Relaxed structures: CsVN2

In CsVN2, every Cs atom was replaced by Na, K, Rb or Tl. Each began in the structure of CsVN2, and the atoms and the lattice relaxed within its symmetry.

CsVN2 (Fd-3m), relaxed in SG4 (VASP):
{"group": "Fd-3m", "origin": 2, "cell": {"a": 8.285}, "sites": [["Cs", "8b", 0.125, 0.125, 0.625], ["N", "16c", 0, 0, 0], ["V", "8a", 0.125, 0.125, 0.125]]}

CsVN2 (Fd-3m), relaxed in B3LYP (VASP):
{"group": "Fd-3m", "origin": 2, "cell": {"a": 8.373}, "sites": [["Cs", "8b", 0.125, 0.125, 0.625], ["N", "16c", 0, 0, 0], ["V", "8a", 0.125, 0.125, 0.125]]}

NaVN2 (Fd-3m), unstable to distortion according to a learned potential, relaxed in PBEsol (VASP):
{"group": "Fd-3m", "origin": 2, "cell": {"a": 8.17}, "sites": [["N", "16d", 0, 0, 0.5], ["Na", "8a", 0.125, 0.125, 0.125], ["V", "8b", 0.125, 0.125, 0.625]]}

NaVN2 (Fd-3m), unstable to distortion according to a learned potential, relaxed in SG4 (VASP):
{"group": "Fd-3m", "origin": 2, "cell": {"a": 8.169}, "sites": [["N", "16c", 0, 0, 0], ["Na", "8b", 0.125, 0.125, 0.625], ["V", "8a", 0.125, 0.125, 0.125]]}

KVN2 (Fd-3m), unstable to distortion according to a learned potential, relaxed in PBEsol (VASP):
{"group": "Fd-3m", "origin": 2, "cell": {"a": 8.204}, "sites": [["K", "8a", 0.125, 0.125, 0.125], ["N", "16d", 0, 0, 0.5], ["V", "8b", 0.125, 0.125, 0.625]]}

KVN2 (Fd-3m), unstable to distortion according to a learned potential, relaxed in SG4 (VASP):
{"group": "Fd-3m", "origin": 2, "cell": {"a": 8.204}, "sites": [["K", "8a", 0.125, 0.125, 0.125], ["N", "16d", 0, 0, 0.5], ["V", "8b", 0.125, 0.125, 0.625]]}

RbVN2 (Fd-3m), relaxed in PBEsol (VASP):
{"group": "Fd-3m", "origin": 2, "cell": {"a": 8.231}, "sites": [["N", "16c", 0, 0, 0], ["Rb", "8b", 0.125, 0.125, 0.625], ["V", "8a", 0.125, 0.125, 0.125]]}

RbVN2 (Fd-3m), relaxed in SG4 (VASP):
{"group": "Fd-3m", "origin": 2, "cell": {"a": 8.232}, "sites": [["N", "16d", 0, 0, 0.5], ["Rb", "8a", 0.125, 0.125, 0.125], ["V", "8b", 0.125, 0.125, 0.625]]}

TlVN2 (Fd-3m), unstable to distortion according to a learned potential, relaxed in SG4 (VASP):
{"group": "Fd-3m", "origin": 2, "cell": {"a": 8.185}, "sites": [["N", "16d", 0, 0, 0.5], ["Tl", "8a", 0.125, 0.125, 0.125], ["V", "8b", 0.125, 0.125, 0.625]]}

TlVN2 (Fd-3m), unstable to distortion according to a learned potential, relaxed in r2SCAN (VASP):
{"group": "Fd-3m", "origin": 2, "cell": {"a": 8.222}, "sites": [["N", "16d", 0, 0, 0.5], ["Tl", "8a", 0.125, 0.125, 0.125], ["V", "8b", 0.125, 0.125, 0.625]]}

TlVN2 (Fd-3m), unstable to distortion according to a learned potential, relaxed in B3LYP (VASP):
{"group": "Fd-3m", "origin": 2, "cell": {"a": 8.276}, "sites": [["N", "16d", 0, 0, 0.5], ["Tl", "8a", 0.125, 0.125, 0.125], ["V", "8b", 0.125, 0.125, 0.625]]}

TlVN2 (Fd-3m), unstable to distortion according to a learned potential, relaxed in HSE06 (VASP):
{"group": "Fd-3m", "origin": 2, "cell": {"a": 8.184}, "sites": [["N", "16d", 0, 0, 0.5], ["Tl", "8a", 0.125, 0.125, 0.125], ["V", "8b", 0.125, 0.125, 0.625]]}

RbVN2 (Fd-3m), held on the lattice of CsVN2, relaxed in PBEsol (VASP):
{"group": "Fd-3m", "origin": 2, "cell": {"a": 8.288}, "sites": [["N", "16d", 0, 0, 0.5], ["Rb", "8a", 0.125, 0.125, 0.125], ["V", "8b", 0.125, 0.125, 0.625]]}

RbVN2 (Fd-3m), held on the lattice of CsVN2, relaxed in SG4 (VASP):
{"group": "Fd-3m", "origin": 2, "cell": {"a": 8.285}, "sites": [["N", "16c", 0, 0, 0], ["Rb", "8b", 0.125, 0.125, 0.625], ["V", "8a", 0.125, 0.125, 0.125]]}

RbVN2 (Fd-3m), held on the lattice of CsVN2, relaxed in r2SCAN (VASP):
{"group": "Fd-3m", "origin": 2, "cell": {"a": 8.329}, "sites": [["N", "16d", 0, 0, 0.5], ["Rb", "8a", 0.125, 0.125, 0.125], ["V", "8b", 0.125, 0.125, 0.625]]}

RbVN2 (Fd-3m), held on the lattice of CsVN2, relaxed in HSE06 (VASP):
{"group": "Fd-3m", "origin": 2, "cell": {"a": 8.279}, "sites": [["N", "16c", 0, 0, 0], ["Rb", "8b", 0.125, 0.125, 0.625], ["V", "8a", 0.125, 0.125, 0.125]]}
